Relaxed surfaces of TcZr8 (C2/m)

Miller indices refer to the conventional cell with roughly a = 11.5 Å, b = 3.3 Å, c = 21.7 Å, beta = 106.1°. A slab's termination, or an adsorbate's site, needn't be the most stable one. Unless it was free, the lattice is the bulk crystal's, which may come from another functional.

A (001) slab (2 Tc and 16 Zr atoms), relaxed in r2SCAN:
18
Lattice="3.3239 0 0 1.6619 5.7295 0 0 0 34.3202" pbc="T T F"
Zr 1.662 2.24 7.594
Zr 1.662 5.416 8.414
Tc 3.324 3.172 9.402
Zr 1.662 1.102 10.601
Zr 1.662 4.25 11.341
Zr 3.324 2.374 13.21
Zr 3.324 5.532 13.744
Zr 1.662 3.658 15.672
Zr 3.324 1.065 16.189
Zr 3.324 4.941 18.131
Zr 1.662 2.349 18.648
Zr 3.324 0.475 20.576
Zr 3.324 3.632 21.111
Zr 1.662 1.757 22.979
Zr 1.662 4.905 23.719
Tc 3.324 2.834 24.918
Zr 1.662 0.59 25.906
Zr 1.662 3.766 26.726

A (20-1) slab (4 Tc and 32 Zr atoms), relaxed in r2SCAN:
36
Lattice="3.3239 0 0 1.6619 20.9713 0 0 0 25.6564" pbc="T T F"
Zr 3.324 7.353 7.561
Zr 1.662 1.793 8.059
Zr 3.324 11.211 8.092
Zr 1.662 17.096 8.242
Zr 1.662 4.866 8.672
Zr 1.662 20.251 8.988
Zr 3.324 14.517 9.25
Zr 1.662 9 9.408
Tc 3.324 2.789 9.877
Tc 3.324 18.154 10.02
Zr 1.662 12.063 10.481
Zr 3.324 6.497 10.635
Zr 1.662 0.791 11.081
Zr 1.662 16.183 11.212
Zr 1.662 4.012 11.826
Zr 3.324 9.64 11.926
Zr 1.662 19.261 12.064
Zr 3.324 13.88 12.435
Zr 1.662 7.243 13.221
Zr 3.324 1.861 13.593
Zr 1.662 11.482 13.731
Zr 3.324 17.111 13.83
Zr 3.324 4.939 14.444
Zr 3.324 20.331 14.576
Zr 1.662 14.626 15.021
Zr 3.324 9.06 15.175
Tc 1.662 2.968 15.636
Tc 1.662 18.334 15.779
Zr 3.324 12.122 16.248
Zr 1.662 6.605 16.406
Zr 3.324 0.872 16.668
Zr 3.324 16.257 16.984
Zr 3.324 4.026 17.415
Zr 1.662 9.911 17.565
Zr 3.324 19.33 17.598
Zr 1.662 13.769 18.096

A (100) slab (4 Tc and 32 Zr atoms), relaxed in r2SCAN with the first 14 atoms held:
36
Lattice="3.3239 0 0 0 21.8127 0 0 0 25.972" pbc="T T F"
Zr 0 11.308 11.087
Zr 0 0.292 11.246
Tc 0 18.382 11.236
Zr 0 3.552 11.341
Zr 0 14.538 11.513
Zr 0 6.934 11.749
Zr 1.662 16.833 12.798
Zr 1.662 9.302 13.008
Zr 1.662 19.966 12.964
Zr 1.662 12.511 13.435
Zr 1.662 1.847 13.479
Zr 1.662 4.98 13.644
Zr 0 14.878 14.694
Zr 0 7.275 14.93
Zr 0 7.357 7.732
Zr 0 10.738 8.01
Zr 0 0.436 8.104
Zr 0 3.555 8.068
Zr 1.662 13.162 9.215
Tc 1.662 1.954 9.582
Zr 1.662 5.607 9.564
Zr 1.662 20.025 9.707
Zr 1.662 8.921 9.806
Zr 1.662 16.713 9.759
Zr 0 18.248 15.115
Zr 0 21.607 15.139
Tc 0 3.546 15.289
Zr 0 10.562 15.323
Zr 1.662 12.884 16.564
Zr 1.662 1.884 16.734
Zr 1.662 5.231 16.719
Tc 1.662 19.948 16.763
Zr 1.662 16.246 16.957
Zr 1.662 8.697 17.067
Zr 0 18.45 18.319
Zr 0 21.49 18.284

A (10-1) slab (4 Tc and 32 Zr atoms), relaxed in r2SCAN with the first 14 atoms held:
36
Lattice="3.3239 0 0 0 21.6668 0 0 0 26.4628" pbc="T T F"
Tc 0 1.945 11.14
Zr 0 10.823 11.598
Zr 1.662 21.481 11.678
Zr 0 18.766 12.071
Zr 1.662 8.118 12.232
Zr 0 5.396 12.856
Zr 1.662 16.21 13.045
Zr 1.662 2.573 13.418
Zr 0 13.387 13.607
Zr 1.662 10.665 14.231
Zr 0 0.017 14.392
Zr 1.662 18.969 14.784
Zr 0 7.96 14.865
Tc 0 16.838 15.322
Zr 0 17.691 7.801
Zr 1.662 15.01 8.156
Zr 0 12.154 8.71
Zr 1.662 1.522 9.061
Zr 0 20.52 9.297
Zr 1.662 9.555 9.416
Tc 1.662 18.245 9.802
Zr 0 6.862 10.027
Zr 0 16.024 10.417
Zr 1.662 4.198 10.604
Zr 1.662 13.419 10.87
Zr 1.662 5.364 15.593
Zr 1.662 14.585 15.858
Zr 0 2.759 16.045
Zr 0 11.921 16.436
Tc 1.662 0.538 16.661
Zr 1.662 9.228 17.047
Zr 0 19.93 17.165
Zr 1.662 17.261 17.402
Zr 0 6.629 17.753
Zr 1.662 3.773 18.307
Zr 0 1.092 18.662
